Relaxed surfaces of CaMnO3 (Pnma)

Miller indices refer to the conventional cell with roughly a = 5.3 Å, b = 7.4 Å, c = 5.2 Å. A slab's termination, or an adsorbate's site, needn't be the most stable one. Unless it was free, the lattice is the bulk crystal's, which may come from another functional.

A (120) slab (16 Ca, 16 Mn and 48 O atoms, net moment 2 μB), relaxed in r2SCAN:
80
Lattice="5.2401 0 0 0 12.8867 0 0 0 26.9519" pbc="T T F"
O 5.239 1.134 7.099
O 0.214 7.658 7.115
Ca 5.189 5.634 8.234
Ca 0.073 11.962 8.168
Mn 5.202 2.289 8.273
O 2.866 5.648 8.261
Mn 5.171 8.757 8.309
O 2.379 12.11 8.324
O 3.795 9.853 8.42
O 1.069 3.648 8.678
O 3.677 3.028 8.812
O 1.17 9.811 9.085
Mn 2.609 4.448 9.513
O 4.895 7.498 9.626
Mn 2.65 10.893 9.586
O 0.306 1.137 9.692
Ca 2.621 1.06 9.716
Ca 2.566 7.658 9.78
O 4.188 11.815 10.157
O 1.482 5.701 10.374
O 4.122 5.069 10.498
O 1.532 11.861 10.797
O 2.991 9.593 11.114
O 2.29 3.199 11.175
Ca 5.223 3.155 11.186
Mn 5.228 6.459 11.196
Mn 0.009 0.021 11.255
Ca 0.071 9.897 11.329
O 3.747 1.074 11.68
O 1.1 7.873 11.832
O 3.711 7.214 12.026
O 1.11 1.11 12.298
Ca 2.639 5.212 12.559
Mn 2.599 2.193 12.696
O 0.323 5.42 12.703
Mn 2.648 8.631 12.664
O 4.906 11.798 12.702
Ca 2.609 12.002 12.844
O 4.091 3.227 13.179
O 1.542 10.02 13.39
O 4.162 9.388 13.568
O 1.478 3.26 13.765
Ca 5.22 7.38 14.074
O 2.962 1.074 14.241
O 2.27 7.59 14.233
Mn 5.213 4.337 14.264
Mn 0.04 10.765 14.279
Ca 0.027 1.319 14.389
O 3.716 5.371 14.649
O 1.092 12.197 14.917
O 3.723 11.538 15.124
O 1.112 5.432 15.274
Ca 2.709 9.494 15.579
Mn 2.614 0.069 15.722
Mn 2.646 6.516 15.704
O 4.902 3.295 15.78
Ca 2.594 3.392 15.775
O 0.397 9.824 15.844
O 4.129 7.533 16.107
O 1.506 1.434 16.453
O 4.077 0.818 16.605
O 1.646 7.602 16.82
Ca 5.182 11.788 17.146
Ca 0.017 5.502 17.25
O 2.95 5.372 17.271
Mn 0.059 8.542 17.339
O 2.227 11.876 17.348
Mn 5.229 2.091 17.433
O 3.838 9.819 17.857
O 1.071 3.501 18.115
O 3.699 2.871 18.298
O 4.995 7.353 18.634
Mn 2.587 10.712 18.613
O 0.264 0.893 18.692
Ca 2.578 0.906 18.706
Mn 2.591 4.24 18.682
O 1.276 9.675 18.73
Ca 2.712 7.439 18.834
O 2.979 11.698 19.844
O 2.604 5.393 19.866
